Relaxed structures from a DFT study of these cases:
- tricarbonyl(1,3-cyclohexadiene)ruthenium adsorbed on a full inhibitor layer of pyridine (bound by pyridine → C5H4N* + ½ H2; 4.5 per nm²) on bare TiN(100)
- the reaction Ru(chd)(CO)3 → Ru(chd)(CO)2* + CO* (Ru(chd)(CO)3 = tricarbonyl(1,3-cyclohexadiene)ruthenium) at a full inhibitor layer of pyridine (bound by pyridine → C5H4N* + ½ H2; 4.5 per nm²) on bare TiN(100)
- the reaction Ru(chd)(CO)3 → C9H7O3Ru* + H* (by C-H scission, on the surface's metal atoms; Ru(chd)(CO)3 = tricarbonyl(1,3-cyclohexadiene)ruthenium) at a full inhibitor layer of pyridine (bound by pyridine → C5H4N* + ½ H2; 4.5 per nm²) on bare TiN(100)
- the reaction [C5H4N]* + Ru(chd)(CO)3 → [C5H4N]Ru(chd)(CO)2* + CO (Ru(chd)(CO)3 = tricarbonyl(1,3-cyclohexadiene)ruthenium) at a full inhibitor layer of pyridine (bound by pyridine → C5H4N* + ½ H2; 4.5 per nm²) on bare TiN(100)
- tricarbonyl(1,3-cyclohexadiene)ruthenium adsorbed on a full inhibitor layer of pyridine (bound by pyridine → C5H4N* + ½ H2; 4.5 per nm²), less one molecule per cell, on bare TiN(100)
- the reaction Ru(chd)(CO)3 → Ru(chd)(CO)2* + CO* (Ru(chd)(CO)3 = tricarbonyl(1,3-cyclohexadiene)ruthenium) at a full inhibitor layer of pyridine (bound by pyridine → C5H4N* + ½ H2; 4.5 per nm²), less one molecule per cell, on bare TiN(100)
- the reaction [C5H4N]* + Ru(chd)(CO)3 → [C5H4N]Ru(chd)(CO)2* + CO (Ru(chd)(CO)3 = tricarbonyl(1,3-cyclohexadiene)ruthenium) at a full inhibitor layer of pyridine (bound by pyridine → C5H4N* + ½ H2; 4.5 per nm²), less one molecule per cell, on bare TiN(100)

They can include metastable forms and reference structures, such as a clean host or a free molecule. Learned potentials proposed many of the starting structures, and made any amorphous part.

A slab (C44H36N87O3RuTi80), relaxed in r2SCAN+rVV10 with the first 80 atoms held:
251
Lattice="13.3585 0 0 0 13.3585 0 0 0 30" pbc="T T F"
N 0 0 6
N 6.679 0 6
Ti 4.676 0.668 6
Ti 11.355 0.668 6
N 2.672 1.336 6
N 9.351 1.336 6
Ti 0.668 2.004 6
Ti 7.347 2.004 6
N 5.343 2.672 6
N 12.023 2.672 6
Ti 3.34 3.34 6
Ti 10.019 3.34 6
N 1.336 4.008 6
N 8.015 4.008 6
Ti 6.011 4.676 6
Ti 12.691 4.676 6
N 4.008 5.343 6
N 10.687 5.343 6
Ti 2.004 6.011 6
Ti 8.683 6.011 6
N 0 6.679 6
N 6.679 6.679 6
Ti 4.676 7.347 6
Ti 11.355 7.347 6
N 2.672 8.015 6
N 9.351 8.015 6
Ti 0.668 8.683 6
Ti 7.347 8.683 6
N 5.343 9.351 6
N 12.023 9.351 6
Ti 3.34 10.019 6
Ti 10.019 10.019 6
N 1.336 10.687 6
N 8.015 10.687 6
Ti 6.011 11.355 6
Ti 12.691 11.355 6
N 4.008 12.023 6
N 10.687 12.023 6
Ti 2.004 12.691 6
Ti 8.683 12.691 6
Ti 0 0 8.112
Ti 6.679 0 8.112
N 4.676 0.668 8.112
N 11.355 0.668 8.112
Ti 2.672 1.336 8.112
Ti 9.351 1.336 8.112
N 0.668 2.004 8.112
N 7.347 2.004 8.112
Ti 5.343 2.672 8.112
Ti 12.023 2.672 8.112
N 3.34 3.34 8.112
N 10.019 3.34 8.112
Ti 1.336 4.008 8.112
Ti 8.015 4.008 8.112
N 6.011 4.676 8.112
N 12.691 4.676 8.112
Ti 4.008 5.343 8.112
Ti 10.687 5.343 8.112
N 2.004 6.011 8.112
N 8.683 6.011 8.112
Ti 0 6.679 8.112
Ti 6.679 6.679 8.112
N 4.676 7.347 8.112
N 11.355 7.347 8.112
Ti 2.672 8.015 8.112
Ti 9.351 8.015 8.112
N 0.668 8.683 8.112
N 7.347 8.683 8.112
Ti 5.343 9.351 8.112
Ti 12.023 9.351 8.112
N 3.34 10.019 8.112
N 10.019 10.019 8.112
Ti 1.336 10.687 8.112
Ti 8.015 10.687 8.112
N 6.011 11.355 8.112
N 12.691 11.355 8.112
Ti 4.008 12.023 8.112
Ti 10.687 12.023 8.112
N 2.004 12.691 8.112
N 8.683 12.691 8.112
Ti 4.677 0.655 10.234
Ti 11.367 0.671 10.228
Ti 7.331 1.999 10.228
N 5.337 2.668 10.238
Ti 3.326 3.306 10.247
Ti 10.025 3.348 10.237
N 8.024 4.011 10.242
Ti 6.033 4.67 10.22
Ti 12.714 4.666 10.229
N 10.688 5.349 10.248
Ti 1.974 6.01 10.228
Ti 8.658 6.036 10.223
N 6.672 6.678 10.244
N 13.355 6.681 10.237
Ti 4.677 7.342 10.236
Ti 11.359 7.347 10.232
N 9.357 8.027 10.247
Ti 0.691 8.674 10.227
Ti 7.361 8.679 10.24
N 12.019 9.355 10.246
Ti 9.989 10.05 10.224
N 1.334 10.69 10.207
Ti 12.693 11.368 10.235
N 10.683 12.033 10.247
Ti 8.674 12.676 10.247
N 6.682 0.002 10.266
N 13.355 0 10.255
N 2.672 1.327 10.258
N 9.351 1.335 10.254
Ti 0.662 1.99 10.255
N 12.027 2.677 10.255
N 1.338 3.994 10.254
N 4.002 5.332 10.25
N 2.677 8.009 10.251
N 5.341 9.355 10.259
Ti 3.317 10.023 10.254
N 8.006 10.686 10.265
Ti 6.029 11.374 10.25
N 4.007 12.016 10.254
Ti 1.998 12.702 10.256
N 4.683 0.662 12.235
Ti 9.36 1.341 12.242
Ti 4.002 5.336 12.232
Ti 10.692 5.36 12.235
Ti 12.017 9.348 12.226
N 11.332 0.705 12.298
N 0.683 1.964 12.32
N 7.388 2.038 12.273
Ti 5.337 2.685 12.338
Ti 8.032 4.024 12.346
N 5.984 4.651 12.281
N 12.681 4.718 12.277
N 2.016 5.969 12.288
N 8.72 6.041 12.272
N 7.31 8.65 12.288
N 0.651 8.694 12.259
Ti 5.33 9.336 12.25
N 10.048 10.045 12.29
Ti 1.335 10.679 12.307
N 12.686 11.334 12.258
N 1.973 12.683 12.293
Ti 13.312 0.006 12.388
Ti 12.014 2.704 12.432
N 3.338 3.332 12.431
N 10.025 3.356 12.418
Ti 1.339 3.981 12.374
Ti 0.005 6.705 12.415
Ti 6.669 6.659 12.417
N 4.672 7.329 12.414
N 11.357 7.357 12.412
Ti 2.669 7.994 12.365
Ti 9.357 8.034 12.356
N 3.358 10.004 12.396
Ti 7.996 10.684 12.447
N 6.012 11.351 12.432
Ti 4.015 12 12.361
Ti 10.688 12.008 12.431
N 8.677 12.705 12.426
Ti 6.681 0.038 12.466
Ti 2.689 1.285 12.464
N 5.698 2.161 14.381
N 0.652 3.702 14.442
N 7.794 4.726 14.413
N 2.022 7.619 14.437
N 9.082 8.705 14.425
N 3.698 12.569 14.413
N 12.621 13.004 14.448
C 3.144 0.46 14.513
C 6.354 0.962 14.502
C 12.75 3.154 14.477
C 7.069 5.892 14.462
C 0.736 7.135 14.463
C 8.299 9.833 14.48
C 1.226 10.577 14.465
C 11.492 12.221 14.475
H 4.874 3.856 15.219
H 4.455 10.864 15.294
C 5.389 2.922 15.433
H 8.867 3.255 15.383
H 2.278 4.491 15.437
H 10.142 7.222 15.388
H 3.723 8.203 15.449
H 0.737 0.648 15.471
C 8.3 4.172 15.519
C 9.513 8.097 15.534
C 4.017 11.84 15.489
C 1.29 4.054 15.562
C 2.699 7.856 15.567
O 1.183 10.476 15.596
C 13.27 13.318 15.575
C 12.149 3.01 15.732
C 6.793 6.423 15.725
C 0.125 7.003 15.714
C 7.835 10.218 15.744
H 10.307 10.946 15.732
C 11.158 11.614 15.691
C 6.723 0.591 15.799
C 2.967 0.956 15.81
H 11.153 2.582 15.789
H 12.464 6.633 15.762
H 6.214 7.338 15.794
H 7.144 11.052 15.812
H 2.564 1.954 15.938
H 7.267 13.023 15.941
C 5.713 2.561 16.725
H 9.414 0.144 16.752
C 0.732 3.9 16.819
C 8.098 4.711 16.78
C 2.133 7.7 16.821
C 9.157 8.52 16.803
C 11.916 11.837 16.843
C 3.797 12.285 16.777
C 12.966 12.75 16.796
C 3.269 0.203 16.935
C 6.404 1.372 16.906
C 12.806 3.38 16.902
C 7.304 5.845 16.883
C 0.805 7.294 16.891
C 8.256 9.572 16.903
H 5.446 3.202 17.556
H 8.527 4.228 17.649
H 4.045 11.657 17.624
H 1.284 4.208 17.698
H 2.711 7.917 17.709
H 9.535 8.008 17.677
H 11.804 11.159 17.718
H 0.207 12.981 17.667
C 9.427 0.259 17.83
H 3.105 0.61 17.928
H 6.691 1.056 17.902
H 11.217 1.419 17.867
H 12.325 3.27 17.869
H 7.104 6.288 17.854
H 0.315 7.186 17.852
H 7.902 9.889 17.878
H 7.803 12.207 18.233
C 10.443 0.996 18.496
C 8.574 12.845 18.648
Ru 10.601 12.178 19.023
H 9.665 2.715 19.522
C 10.226 10.418 19.559
C 10.12 1.747 19.772
O 9.933 9.378 19.966
C 8.906 12.927 20.058
C 12.02 12.494 20.219
H 11.047 1.973 20.302
C 9.174 0.929 20.666
H 8.385 12.234 20.714
H 8.221 1.454 20.811
O 12.775 12.796 21.037
H 9.605 0.795 21.661

A slab (C44H36N87O3RuTi80), relaxed in r2SCAN+rVV10 with the first 80 atoms held:
251
Lattice="13.3585 0 0 0 13.3585 0 0 0 30" pbc="T T F"
N 0 0 6
N 6.679 0 6
Ti 4.676 0.668 6
Ti 11.355 0.668 6
N 2.672 1.336 6
N 9.351 1.336 6
Ti 0.668 2.004 6
Ti 7.347 2.004 6
N 5.343 2.672 6
N 12.023 2.672 6
Ti 3.34 3.34 6
Ti 10.019 3.34 6
N 1.336 4.008 6
N 8.015 4.008 6
Ti 6.011 4.676 6
Ti 12.691 4.676 6
N 4.008 5.343 6
N 10.687 5.343 6
Ti 2.004 6.011 6
Ti 8.683 6.011 6
N 0 6.679 6
N 6.679 6.679 6
Ti 4.676 7.347 6
Ti 11.355 7.347 6
N 2.672 8.015 6
N 9.351 8.015 6
Ti 0.668 8.683 6
Ti 7.347 8.683 6
N 5.343 9.351 6
N 12.023 9.351 6
Ti 3.34 10.019 6
Ti 10.019 10.019 6
N 1.336 10.687 6
N 8.015 10.687 6
Ti 6.011 11.355 6
Ti 12.691 11.355 6
N 4.008 12.023 6
N 10.687 12.023 6
Ti 2.004 12.691 6
Ti 8.683 12.691 6
Ti 0 0 8.112
Ti 6.679 0 8.112
N 4.676 0.668 8.112
N 11.355 0.668 8.112
Ti 2.672 1.336 8.112
Ti 9.351 1.336 8.112
N 0.668 2.004 8.112
N 7.347 2.004 8.112
Ti 5.343 2.672 8.112
Ti 12.023 2.672 8.112
N 3.34 3.34 8.112
N 10.019 3.34 8.112
Ti 1.336 4.008 8.112
Ti 8.015 4.008 8.112
N 6.011 4.676 8.112
N 12.691 4.676 8.112
Ti 4.008 5.343 8.112
Ti 10.687 5.343 8.112
N 2.004 6.011 8.112
N 8.683 6.011 8.112
Ti 0 6.679 8.112
Ti 6.679 6.679 8.112
N 4.676 7.347 8.112
N 11.355 7.347 8.112
Ti 2.672 8.015 8.112
Ti 9.351 8.015 8.112
N 0.668 8.683 8.112
N 7.347 8.683 8.112
Ti 5.343 9.351 8.112
Ti 12.023 9.351 8.112
N 3.34 10.019 8.112
N 10.019 10.019 8.112
Ti 1.336 10.687 8.112
Ti 8.015 10.687 8.112
N 6.011 11.355 8.112
N 12.691 11.355 8.112
Ti 4.008 12.023 8.112
Ti 10.687 12.023 8.112
N 2.004 12.691 8.112
N 8.683 12.691 8.112
Ti 4.68 0.658 10.238
Ti 11.37 0.673 10.228
Ti 7.329 2.003 10.227
N 12.027 2.679 10.25
Ti 10.025 3.349 10.234
N 8.022 4.013 10.242
Ti 6.029 4.668 10.229
Ti 12.717 4.671 10.227
N 10.687 5.348 10.248
Ti 1.981 6.01 10.238
Ti 8.657 6.036 10.224
N 6.67 6.676 10.246
N 13.354 6.677 10.241
Ti 4.674 7.338 10.239
Ti 11.355 7.346 10.235
N 2.677 8.007 10.249
Ti 0.681 8.647 10.205
Ti 7.353 8.679 10.242
N 12.016 9.354 10.238
Ti 3.345 10.014 10.232
Ti 9.986 10.043 10.222
N 1.334 10.69 10.233
Ti 6.025 11.374 10.248
Ti 12.667 11.376 10.215
N 10.681 12.033 10.244
Ti 2.007 12.727 10.232
Ti 8.681 12.672 10.24
N 6.684 0.001 10.253
N 13.356 0 10.253
N 2.673 1.333 10.258
N 9.351 1.336 10.252
Ti 0.658 1.993 10.254
N 5.337 2.669 10.253
Ti 3.328 3.305 10.257
N 1.34 3.996 10.261
N 4.001 5.329 10.259
N 9.353 8.026 10.251
N 5.345 9.352 10.258
N 8.004 10.684 10.259
N 4.008 12.018 10.252
N 4.689 0.661 12.236
Ti 9.359 1.347 12.239
Ti 3.998 5.332 12.246
Ti 10.692 5.359 12.235
N 0.647 8.723 12.241
Ti 12.02 9.349 12.215
Ti 1.342 10.684 12.205
N 11.341 0.707 12.294
N 0.685 1.962 12.32
N 7.393 2.041 12.261
Ti 8.031 4.028 12.349
N 5.985 4.646 12.294
N 12.679 4.719 12.278
N 2.015 5.98 12.322
N 8.72 6.042 12.269
N 7.307 8.648 12.29
Ti 5.328 9.342 12.251
N 10.046 10.043 12.292
N 12.706 11.316 12.268
N 1.962 12.661 12.295
Ti 6.694 0.007 12.425
Ti 2.679 1.309 12.446
Ti 5.346 2.663 12.371
Ti 12.018 2.685 12.419
N 3.338 3.33 12.446
N 10.024 3.353 12.413
Ti 1.33 3.986 12.386
Ti 0.012 6.687 12.407
Ti 6.664 6.661 12.417
N 4.668 7.333 12.417
N 11.353 7.357 12.408
Ti 2.665 8.005 12.361
Ti 9.354 8.037 12.365
N 3.327 10.016 12.403
Ti 7.992 10.676 12.437
N 6.009 11.347 12.429
Ti 4.003 12.01 12.363
Ti 10.675 12.018 12.414
N 8.684 12.7 12.414
Ti 13.328 13.341 12.381
C 6.516 0.878 14.44
N 5.8 2.049 14.43
N 7.823 4.754 14.415
C 0.661 7.266 14.445
N 1.895 7.865 14.434
N 9.059 8.73 14.447
N 3.684 12.64 14.421
C 3.128 0.532 14.484
C 12.729 3.105 14.465
N 0.593 3.726 14.455
C 7.083 5.914 14.459
C 8.256 9.845 14.474
C 11.414 12.324 14.456
N 12.641 12.93 14.456
H 8.969 3.34 15.382
H 3.31 9.029 15.383
H 4.496 11 15.37
H 0.88 0.311 15.516
C 5.613 2.752 15.55
H 5.034 3.668 15.456
C 8.38 4.243 15.516
H 2.116 4.663 15.482
H 10.126 7.287 15.46
C 2.323 8.585 15.48
C 4.037 11.972 15.526
C 7.124 0.498 15.641
C 1.158 4.158 15.588
C 13.256 7.379 15.613
C 9.492 8.162 15.575
H 7.76 12.979 15.65
C 13.283 13.173 15.602
H 11.166 2.368 15.737
C 12.115 2.897 15.704
C 6.828 6.463 15.718
H 12.299 6.869 15.66
C 7.763 10.245 15.723
H 9.889 11.486 15.701
C 10.858 11.967 15.687
C 2.975 1.095 15.757
H 2.555 2.092 15.838
H 6.233 7.37 15.781
H 7.052 11.063 15.765
C 1.547 8.801 16.606
H 4.4 5.876 16.715
C 0.309 8.169 16.678
C 6.942 1.231 16.807
C 6.147 2.368 16.767
C 0.566 3.992 16.829
C 8.202 4.805 16.77
C 9.133 8.623 16.832
C 3.861 12.487 16.797
C 12.773 12.819 16.84
C 3.325 0.408 16.91
C 12.701 3.334 16.886
C 7.378 5.917 16.874
C 8.205 9.654 16.903
C 11.531 12.201 16.882
H 2.734 6.173 17.178
H 1.901 9.454 17.393
H 13.032 8.305 17.546
H 5.984 2.985 17.637
H 8.673 4.357 17.636
C 3.735 5.994 17.58
H 7.42 0.924 17.733
H 1.052 4.368 17.72
H 9.527 8.141 17.718
H 4.159 11.912 17.665
H 13.343 13.035 17.735
H 12.212 3.168 17.841
H 7.189 6.371 17.843
H 11.091 11.903 17.828
H 3.186 0.862 17.887
H 3.344 3.84 17.874
H 7.844 10.004 17.865
H 5.108 7.617 18.049
C 3.73 4.716 18.39
C 4.176 7.186 18.44
H 3.431 7.981 18.395
C 4.756 4.467 19.361
H 5.151 3.479 19.564
O 0.47 6.708 19.652
C 4.389 6.778 19.882
C 1.394 6.103 19.958
C 5.106 5.573 20.17
Ru 2.972 5.144 20.441
C 2.197 3.41 20.644
H 4.521 7.595 20.586
O 1.742 2.359 20.694
H 5.785 5.466 21.007
C 2.943 5.522 22.318
O 2.942 5.775 23.435

A slab (C43H36N87O2RuTi80), relaxed in r2SCAN+rVV10 with the first 80 atoms held:
249
Lattice="13.3585 0 0 0 13.3585 0 0 0 30" pbc="T T F"
N 0 0 6
N 6.679 0 6
Ti 4.676 0.668 6
Ti 11.355 0.668 6
N 2.672 1.336 6
N 9.351 1.336 6
Ti 0.668 2.004 6
Ti 7.347 2.004 6
N 5.343 2.672 6
N 12.023 2.672 6
Ti 3.34 3.34 6
Ti 10.019 3.34 6
N 1.336 4.008 6
N 8.015 4.008 6
Ti 6.011 4.676 6
Ti 12.691 4.676 6
N 4.008 5.343 6
N 10.687 5.343 6
Ti 2.004 6.011 6
Ti 8.683 6.011 6
N 0 6.679 6
N 6.679 6.679 6
Ti 4.676 7.347 6
Ti 11.355 7.347 6
N 2.672 8.015 6
N 9.351 8.015 6
Ti 0.668 8.683 6
Ti 7.347 8.683 6
N 5.343 9.351 6
N 12.023 9.351 6
Ti 3.34 10.019 6
Ti 10.019 10.019 6
N 1.336 10.687 6
N 8.015 10.687 6
Ti 6.011 11.355 6
Ti 12.691 11.355 6
N 4.008 12.023 6
N 10.687 12.023 6
Ti 2.004 12.691 6
Ti 8.683 12.691 6
Ti 0 0 8.112
Ti 6.679 0 8.112
N 4.676 0.668 8.112
N 11.355 0.668 8.112
Ti 2.672 1.336 8.112
Ti 9.351 1.336 8.112
N 0.668 2.004 8.112
N 7.347 2.004 8.112
Ti 5.343 2.672 8.112
Ti 12.023 2.672 8.112
N 3.34 3.34 8.112
N 10.019 3.34 8.112
Ti 1.336 4.008 8.112
Ti 8.015 4.008 8.112
N 6.011 4.676 8.112
N 12.691 4.676 8.112
Ti 4.008 5.343 8.112
Ti 10.687 5.343 8.112
N 2.004 6.011 8.112
N 8.683 6.011 8.112
Ti 0 6.679 8.112
Ti 6.679 6.679 8.112
N 4.676 7.347 8.112
N 11.355 7.347 8.112
Ti 2.672 8.015 8.112
Ti 9.351 8.015 8.112
N 0.668 8.683 8.112
N 7.347 8.683 8.112
Ti 5.343 9.351 8.112
Ti 12.023 9.351 8.112
N 3.34 10.019 8.112
N 10.019 10.019 8.112
Ti 1.336 10.687 8.112
Ti 8.015 10.687 8.112
N 6.011 11.355 8.112
N 12.691 11.355 8.112
Ti 4.008 12.023 8.112
Ti 10.687 12.023 8.112
N 2.004 12.691 8.112
N 8.683 12.691 8.112
N -0.001 0.002 10.25
Ti 4.681 0.66 10.23
Ti 11.361 0.674 10.234
N 9.356 1.334 10.246
Ti 0.662 1.994 10.249
Ti 7.342 1.994 10.237
N 5.345 2.672 10.241
Ti 10.033 3.35 10.246
Ti 6.037 4.677 10.241
Ti 12.703 4.678 10.233
N 10.682 5.346 10.249
Ti 1.982 6.011 10.237
Ti 8.66 6.032 10.25
N 13.353 6.678 10.238
Ti 4.676 7.34 10.24
Ti 11.344 7.332 10.24
N 2.675 8.008 10.248
Ti 0.678 8.648 10.199
Ti 7.349 8.668 10.247
N 5.346 9.354 10.246
N 12.013 9.351 10.236
Ti 3.344 10.013 10.232
Ti 9.983 10.041 10.224
N 1.334 10.69 10.228
Ti 12.668 11.379 10.206
N 4.009 12.018 10.249
N 10.682 12.032 10.244
Ti 2.012 12.724 10.225
Ti 8.686 12.682 10.248
N 6.685 -0.001 10.256
N 2.675 1.335 10.252
N 12.033 2.678 10.253
Ti 3.333 3.309 10.251
N 1.338 3.999 10.256
N 8.025 4.011 10.263
N 4.005 5.333 10.256
N 6.672 6.677 10.251
N 9.351 8.023 10.26
N 8.003 10.684 10.254
Ti 6.026 11.375 10.251
N 4.685 0.662 12.227
Ti 4.005 5.339 12.242
N 0.644 8.723 12.235
Ti 5.327 9.345 12.237
Ti 12.02 9.347 12.209
Ti 1.339 10.684 12.198
N 11.357 0.7 12.295
Ti 9.373 1.328 12.283
N 0.694 1.963 12.31
N 7.387 2.016 12.256
Ti 5.337 2.666 12.337
N 10.049 3.343 12.338
Ti 8.029 4.014 12.348
N 12.685 4.714 12.285
Ti 10.699 5.37 12.288
N 2.018 5.986 12.323
N 7.305 8.659 12.285
N 10.047 10.044 12.289
N 12.709 11.313 12.255
N 1.965 12.663 12.293
Ti 6.668 0.01 12.438
Ti 2.687 1.312 12.436
Ti 12.047 2.68 12.427
N 3.339 3.337 12.431
Ti 1.341 3.999 12.374
N 6.007 4.663 12.376
N 8.682 6.032 12.358
Ti 0.006 6.688 12.401
N 4.652 7.345 12.354
N 11.354 7.369 12.393
Ti 2.647 8.015 12.361
Ti 9.348 8.045 12.377
N 3.324 10.016 12.408
Ti 7.995 10.694 12.423
N 6.005 11.35 12.427
Ti 3.993 12.007 12.355
Ti 10.689 12.012 12.412
N 8.683 12.69 12.411
Ti 13.342 13.338 12.373
Ti 6.666 6.657 12.459
N 5.763 2.11 14.363
N 0.66 3.733 14.439
C 0.637 7.217 14.445
N 1.846 7.866 14.442
C 8.263 9.898 14.448
C 11.461 12.288 14.449
N 3.679 12.636 14.418
N 12.695 12.878 14.444
C 3.16 0.544 14.479
C 6.364 0.884 14.481
C 12.826 3.055 14.489
N 9.058 8.783 14.468
O 9.463 1.493 14.594
O 10.575 5.332 14.594
H 5.214 8.498 14.594
C 6.428 6.727 14.713
C 8.865 2.464 14.866
C 9.539 4.843 14.864
H 5.159 3.906 15.213
Ru 7.987 4.023 15.201
C 5.673 7.779 15.268
C 5.714 2.988 15.39
H 2.197 4.717 15.403
H 3.224 9.027 15.434
H 4.44 10.97 15.363
H 0.979 0.182 15.491
C 1.28 4.149 15.548
C 2.291 8.487 15.54
C 4.02 11.96 15.522
N 6.943 5.843 15.623
H 10.121 7.4 15.565
C 9.453 8.25 15.631
H 7.026 11.159 15.649
C 0.015 13.058 15.581
H 12.347 6.623 15.674
C 13.288 7.161 15.652
C 7.748 10.352 15.666
H 9.943 11.446 15.7
C 10.925 11.9 15.679
C 6.852 0.543 15.757
C 3.065 1.128 15.751
H 2.687 2.14 15.833
H 11.423 2.15 15.837
C 12.33 2.737 15.76
H 7.352 12.951 15.884
C 6.26 2.695 16.638
C 5.464 7.942 16.624
C 1.602 8.482 16.741
C 6.817 1.422 16.824
C 0.796 3.881 16.817
C 0.399 7.787 16.799
C 3.884 12.489 16.791
C 12.887 12.662 16.816
C 3.414 0.436 16.901
C 12.987 3.133 16.919
C 9.043 8.741 16.86
C 8.133 9.79 16.875
C 11.629 12.077 16.864
C 6.78 6.011 16.953
H 4.877 8.774 17.001
H 9.677 5.922 17.416
H 6.16 3.397 17.456
H 11.254 5.16 17.493
C 6.043 7.035 17.501
H 7.285 5.29 17.59
H 1.996 9.019 17.594
H 9.795 3.186 17.706
H 1.329 4.241 17.688
H 13.187 7.751 17.722
H 4.169 11.906 17.659
H 0.128 12.823 17.704
H 7.246 1.15 17.784
H 9.392 8.276 17.773
H 7.734 10.161 17.814
H 11.203 11.755 17.81
H 3.32 0.907 17.875
H 12.587 2.869 17.893
C 10.339 5.329 18.065
C 9.646 4.032 18.368
H 5.951 7.123 18.576
H 10.978 7.118 19.1
C 10.625 6.113 19.342
C 8.794 3.962 19.403
H 8.248 3.047 19.611
H 11.443 5.629 19.9
C 8.561 5.126 20.246
C 9.41 6.164 20.223
H 7.71 5.126 20.919
H 9.266 7.013 20.882
